Relaxed surfaces of Mg3Mo2O9 (Pnma)

Miller indices refer to the conventional cell with roughly a = 7.8 Å, b = 7.2 Å, c = 14.8 Å. A slab's termination, or an adsorbate's site, needn't be the most stable one. Unless it was free, the lattice is the bulk crystal's, which may come from another functional.

A (001) slab (12 Mg, 8 Mo and 36 O atoms), relaxed in r2SCAN:
56
Lattice="7.1424 0 0 0 7.7404 0 0 0 30.0034" pbc="T T F"
O 5.357 5.397 7.33
O 1.786 1.738 7.933
Mo 5.357 5.788 8.968
O 1.786 4.29 9.207
Mo 1.786 2.528 9.432
Mg 1.786 6.212 9.428
O 3.818 6.688 9.369
O 6.896 6.688 9.369
O 5.357 4.274 9.895
O 0.283 1.984 10.292
O 3.288 1.984 10.292
Mg 5.357 2.441 10.614
Mg 0.01 0.061 11.197
Mg 3.561 0.061 11.197
O 1.786 7.006 11.202
O 5.357 0.663 11.504
O 3.914 5.853 12.435
O 6.8 5.853 12.435
O 5.357 3.28 12.565
Mg 1.786 5.701 12.674
O 1.786 3.691 12.888
Mo 5.357 5.017 13.011
O 0.332 1.194 13.179
O 3.239 1.194 13.179
Mg 5.357 1.395 13.295
Mo 1.786 2.099 13.659
O 1.786 6.199 14.606
O 5.357 5.099 14.756
O 5.357 1.229 15.247
O 1.786 2.329 15.397
Mo 1.786 5.969 16.344
Mg 5.357 5.265 16.709
O 0.332 5.064 16.825
O 3.239 5.064 16.825
Mo 5.357 1.147 16.993
O 1.786 7.561 17.115
Mg 1.786 1.831 17.329
O 5.357 7.15 17.439
O 3.914 1.983 17.568
O 6.8 1.983 17.568
O 5.357 4.533 18.499
O 1.786 3.136 18.801
Mg 0.01 3.931 18.806
Mg 3.561 3.931 18.806
Mg 5.357 6.311 19.39
O 0.283 5.854 19.712
O 3.288 5.854 19.712
O 5.357 0.404 20.108
Mg 1.786 2.341 20.575
O 3.818 2.818 20.634
O 6.896 2.818 20.634
Mo 1.786 6.398 20.571
O 1.786 0.42 20.796
Mo 5.357 1.918 21.036
O 1.786 5.608 22.07
O 5.357 1.527 22.673

A (103) slab (36 Mg, 24 Mo and 108 O atoms), relaxed in r2SCAN with the first 66 atoms held:
168
Lattice="7.1424 0 0 0 27.2682 0 0 0 27.4711" pbc="T T F"
O 1.786 17.649 11.348
O 0.331 8.236 11.496
O 3.24 8.236 11.496
O 3.882 0.095 11.554
O 6.832 0.095 11.554
Mg 5.357 8.442 11.736
O 3.903 12.44 11.917
O 6.811 12.44 11.917
O 0.31 20.581 11.859
O 3.261 20.581 11.859
O 5.357 3.028 12.066
Mg 5.357 20.875 12.055
O 1.786 3.921 12.307
O 5.357 22.847 12.344
Mo 1.786 8.592 12.437
O 0.31 15.539 12.668
O 3.261 15.539 12.668
Mo 1.786 16.543 12.699
Mo 1.786 21.062 12.742
Mg 5.357 15.846 12.842
O 1.786 22.821 12.884
O 1.786 10.276 12.998
O 5.357 6.915 13.133
O 5.357 9.805 13.265
O 1.786 26.794 13.27
Mg 1.786 24.8 13.413
O 1.786 13.005 13.522
O 3.903 25.107 13.489
O 6.811 25.107 13.489
O 5.357 19.735 13.649
Mo 5.357 24.107 13.595
Mg 0 0 13.736
Mg 3.571 0 13.736
Mg 0 13.634 13.736
Mg 3.571 13.634 13.736
O 1.786 7.533 13.822
Mo 1.786 3.161 13.877
O 5.357 14.263 13.949
O 0.331 2.161 13.983
O 3.24 2.161 13.983
Mg 5.357 2.468 14.058
O 5.357 0.474 14.201
O 1.786 17.463 14.206
O 1.786 20.353 14.338
O 5.357 16.992 14.473
O 5.357 4.447 14.587
Mg 1.786 11.423 14.629
Mo 5.357 6.206 14.729
Mo 5.357 10.725 14.772
O 3.882 11.73 14.803
O 6.832 11.73 14.803
Mo 5.357 18.676 15.034
O 1.786 4.421 15.127
O 5.357 23.347 15.164
Mg 1.786 6.393 15.416
O 1.786 24.24 15.405
O 3.882 6.687 15.612
O 6.832 6.687 15.612
O 0.331 14.828 15.554
O 3.24 14.828 15.554
Mg 1.786 18.827 15.735
O 0.31 27.173 15.917
O 3.261 27.173 15.917
O 3.903 19.032 15.975
O 6.811 19.032 15.975
O 5.357 9.619 16.123
O 0.235 1.671 7.407
O 3.336 1.671 7.407
O 1.786 11.164 7.506
O 0.247 14.181 7.764
O 3.324 14.181 7.764
Mg 5.357 1.683 7.892
Mg 5.357 14.319 8.113
Mo 1.786 1.715 8.309
O 1.786 24.754 8.327
O 0.22 9.008 8.529
O 3.351 9.008 8.529
Mo 1.786 14.571 8.594
Mo 1.786 9.947 8.682
O 5.357 16.168 8.671
O 1.786 16.316 8.848
Mg 5.357 9.175 8.865
O 5.357 0.14 9.073
O 5.357 3.121 9.205
O 1.786 20.181 9.158
O 1.786 3.182 9.261
Mg 1.786 18.263 9.409
O 3.905 18.57 9.366
O 6.809 18.57 9.366
O 1.786 0.403 9.474
O 1.786 6.418 9.529
O 5.357 12.978 9.543
Mo 5.357 17.605 9.677
Mg 0.08 20.706 9.734
Mg 3.491 20.706 9.734
Mg 0.063 7.058 9.806
Mg 3.508 7.058 9.806
O 0.262 22.867 9.788
O 3.31 22.867 9.788
Mo 1.786 23.848 9.752
O 5.357 7.567 9.88
O 5.357 21.114 10.108
O 1.786 13.756 10.161
Mg 5.357 23.093 10.247
O 1.786 10.756 10.256
Mg 1.786 4.734 10.436
O 5.357 10.311 10.485
O 3.892 5.1 10.649
O 6.822 5.1 10.649
O 5.357 25.057 10.62
Mo 5.357 4.086 10.674
Mo 5.357 26.82 10.712
Mo 5.357 12.022 10.999
O 1.786 25.003 11.122
Mg 1.786 26.978 11.312
O 5.357 17.134 11.368
Mg 1.786 12.294 11.626
Mg 5.357 14.974 15.845
O 1.786 10.134 16.103
Mg 5.357 0.29 16.16
O 5.357 2.265 16.349
Mo 1.786 15.246 16.472
Mo 1.786 0.449 16.759
O 0.321 22.169 16.822
O 3.251 22.169 16.822
Mo 1.786 23.182 16.797
O 1.786 2.211 16.851
O 1.786 16.957 16.986
Mg 5.357 22.535 17.035
Mg 1.786 4.175 17.224
O 5.357 16.512 17.216
O 5.357 13.512 17.31
O 1.786 6.155 17.364
O 1.786 19.701 17.591
Mo 5.357 3.421 17.719
O 3.833 4.402 17.683
O 6.881 4.402 17.683
Mg 3.652 6.562 17.737
Mg 7.062 6.562 17.737
Mg 3.634 20.21 17.665
Mg 7.079 20.21 17.665
Mo 1.786 9.663 17.794
O 1.786 14.29 17.928
O 5.357 20.85 17.942
O 5.357 26.865 17.997
O 0.334 8.698 18.105
O 3.238 8.698 18.105
Mg 5.357 9.005 18.062
O 5.357 24.086 18.21
O 5.357 7.087 18.314
O 1.786 24.147 18.267
O 1.786 27.128 18.399
O 5.357 10.952 18.623
Mg 1.786 18.093 18.606
O 1.786 11.1 18.8
Mo 5.357 17.321 18.789
Mo 5.357 12.697 18.877
O 3.791 18.26 18.942
O 6.922 18.26 18.942
O 5.357 2.515 19.144
Mo 5.357 25.554 19.162
Mg 1.786 12.949 19.359
Mg 1.786 25.585 19.579
O 3.818 13.088 19.707
O 6.895 13.088 19.707
O 5.357 16.104 19.965
O 3.806 25.598 20.064
O 6.907 25.598 20.064

A (102) slab (24 Mg, 16 Mo and 72 O atoms), relaxed in r2SCAN with the first 49 atoms held:
112
Lattice="7.1424 0 0 0 21.071 0 0 0 27.1557" pbc="T T F"
O 5.357 5.575 11.066
O 5.357 16.599 11.16
O 1.786 6.405 11.474
O 1.786 19.923 11.674
O 5.357 19.41 11.845
O 1.786 17.073 11.955
O 5.357 13.897 12.111
O 0.31 4.08 12.364
O 3.261 4.08 12.364
O 0.31 9.184 12.541
O 3.261 9.184 12.541
Mg 5.357 4.347 12.593
Mo 1.786 5.06 12.588
O 1.786 13.767 12.636
Mo 5.357 15.596 12.589
O 1.786 1.429 12.714
Mg 5.357 9.434 12.79
Mg 0 2.005 13.045
Mg 3.571 2.005 13.045
Mg 1.786 15.648 13.299
O 5.357 2.582 13.376
Mo 1.786 9.485 13.5
O 5.357 11.314 13.453
O 3.882 15.898 13.548
O 6.832 15.898 13.548
Mo 5.357 20.022 13.501
Mg 1.786 20.734 13.496
O 3.882 21.002 13.725
O 6.832 21.002 13.725
O 1.786 11.185 13.978
O 5.357 8.009 14.134
O 1.786 5.672 14.244
O 5.357 5.159 14.415
O 5.357 18.677 14.615
O 1.786 8.482 14.929
Mo 5.357 12.309 14.923
Mg 1.786 13.025 14.879
O 3.903 13.311 15.012
O 6.811 13.311 15.012
O 1.786 19.507 15.023
O 0.331 2.827 15.059
O 3.24 2.827 15.059
O 1.786 15.008 15.122
Mg 5.357 2.982 15.334
Mo 5.357 6.703 15.29
Mg 0 15.384 15.67
Mg 3.571 15.384 15.67
O 0.331 17.457 16.329
O 3.24 17.457 16.329
O 0.269 3.615 7.263
O 3.302 3.615 7.263
Mg 5.357 3.665 7.614
Mo 1.786 3.813 8.179
O 5.357 5.524 8.233
O 5.357 2.039 8.686
O 1.786 5.45 8.844
O 5.357 20.315 9.24
O 1.786 2.6 9.475
Mo 5.357 6.586 9.635
Mg 1.786 7.328 9.676
O 3.913 7.617 9.663
O 6.8 7.617 9.663
O 1.786 9.261 9.824
O 1.786 13.959 9.85
O 0.297 18.287 9.828
O 3.275 18.287 9.828
Mo 5.357 0.831 9.961
Mg 5.357 18.42 10.149
Mg 0.08 9.699 10.476
Mg 3.492 9.699 10.476
Mg 1.786 1.093 10.821
Mo 1.786 18.365 10.773
O 3.881 1.104 10.939
O 6.833 1.104 10.939
O 5.357 10.054 10.921
O 0.273 11.838 10.972
O 3.298 11.838 10.972
Mo 1.786 12.831 11.107
Mg 5.357 11.992 11.437
Mo 1.786 3.033 16.046
Mg 1.786 6.718 15.975
O 3.877 6.883 16.25
O 6.837 6.883 16.25
O 5.357 11.232 16.298
O 5.357 15.753 16.271
Mg 5.357 17.703 16.369
Mo 1.786 18.467 16.417
O 5.357 1.263 16.526
O 1.786 12.102 16.674
O 1.786 4.607 16.894
O 5.357 4.252 16.984
O 1.786 1.782 17.257
O 5.357 19.544 17.28
Mo 5.357 0.133 17.884
O 0.272 9.907 17.938
O 3.299 9.907 17.938
Mg 5.357 10.036 17.871
O 1.786 19.452 17.872
O 1.786 7.237 17.955
Mo 1.786 10.921 17.979
Mg 3.605 7.747 18.165
Mg 7.109 7.747 18.165
Mg 1.786 0.23 18.469
O 5.357 8.258 18.501
Mo 5.357 4.715 18.693
Mg 1.786 5.467 18.667
O 3.822 0.346 18.781
O 6.891 0.346 18.781
O 3.788 5.597 19.041
O 6.926 5.597 19.041
O 1.786 11.789 19.437
O 5.357 3.279 19.587

A (100) slab (24 Mg, 16 Mo and 72 O atoms), relaxed in r2SCAN:
112
Lattice="7.1424 0 0 0 14.2946 0 0 0 35.1789" pbc="T T F"
O 5.357 11.412 8.42
O 0.251 9.299 9.309
O 3.32 9.299 9.309
Mg 5.357 9.65 9.656
Mo 5.357 12.586 9.702
O 3.837 13.541 9.705
O 6.876 13.541 9.705
Mg 1.786 13.381 9.852
Mo 1.786 9.716 10.109
O 1.786 11.475 10.244
O 5.357 11.453 11.061
O 1.786 0.325 11.27
O 5.357 8.644 11.351
O 1.786 8.998 11.721
Mg 0.084 0.013 11.972
Mg 3.487 0.013 11.972
O 5.357 14.148 12.318
O 5.357 5.379 12.471
O 0.337 12.404 12.93
O 3.234 12.404 12.93
Mg 5.357 12.247 13.029
Mo 5.357 8.709 13.095
Mg 1.786 8.366 13.62
O 5.357 10.367 13.644
O 5.357 2.848 13.667
O 1.786 3.297 13.685
O 3.873 7.985 13.767
O 6.841 7.985 13.767
O 0.305 0.874 13.853
O 3.267 0.874 13.853
Mo 1.786 11.966 13.87
Mo 5.357 4.576 13.97
Mg 5.357 0.871 14.133
O 1.786 10.27 14.281
Mo 1.786 1.695 14.393
Mg 1.786 5.058 14.492
O 3.826 5.076 14.83
O 6.888 5.076 14.83
O 5.357 13.155 14.914
O 1.786 6.907 14.962
O 1.786 12.89 15.372
Mg 3.585 7.037 15.663
Mg 7.129 7.037 15.663
O 5.357 1.356 16.126
O 1.786 1.861 16.136
O 5.357 7.227 16.397
Mo 5.357 12.724 16.644
O 0.308 8.938 16.656
O 3.263 8.938 16.656
O 5.357 10.99 16.733
Mg 5.357 9.051 17.052
O 5.357 3.964 17.314
Mg 1.786 13.033 17.365
Mo 1.786 9.393 17.539
O 3.906 13.267 17.509
O 6.807 13.267 17.509
Mo 5.357 2.245 17.64
O 0.335 6.12 17.67
O 3.236 6.12 17.67
Mg 5.357 5.885 17.814
O 1.786 11.111 17.865
Mg 1.786 1.904 18.127
O 1.786 3.843 18.446
O 3.879 1.791 18.523
O 6.834 1.791 18.523
Mo 1.786 5.577 18.535
O 1.786 0.079 18.781
O 5.357 9.008 19.043
O 1.786 8.504 19.053
Mg 0.013 14.184 19.516
Mg 3.558 14.184 19.516
O 5.357 5.743 19.807
O 5.357 14.054 20.217
O 1.786 6.008 20.264
O 0.255 12.223 20.349
O 3.317 12.223 20.349
Mg 5.357 12.206 20.686
Mo 5.357 8.842 20.786
O 5.357 3.123 20.897
Mg 1.786 8.018 21.045
Mo 1.786 11.723 21.209
Mo 5.357 4.819 21.309
O 3.876 8.021 21.326
O 6.838 8.021 21.326
O 0.301 0.837 21.411
O 3.27 0.837 21.411
O 1.786 3.219 21.535
O 1.786 9.995 21.511
O 5.357 10.445 21.494
Mg 5.357 1.219 21.559
Mo 1.786 1.562 22.084
Mg 1.786 5.099 22.15
O 3.908 5.257 22.249
O 6.806 5.257 22.249
O 1.786 12.527 22.708
O 1.786 7.001 22.861
Mg 3.655 7.161 23.207
Mg 7.059 7.161 23.207
O 5.357 1.85 23.458
O 1.786 1.497 23.828
O 5.357 7.472 23.909
O 1.786 4.306 24.118
O 5.357 4.327 24.935
Mo 5.357 2.569 25.07
Mg 5.357 6.234 25.327
Mg 1.786 2.503 25.523
Mo 1.786 5.439 25.477
O 0.266 6.394 25.474
O 3.305 6.394 25.474
O 3.822 2.152 25.87
O 6.891 2.152 25.87
O 1.786 4.265 26.759
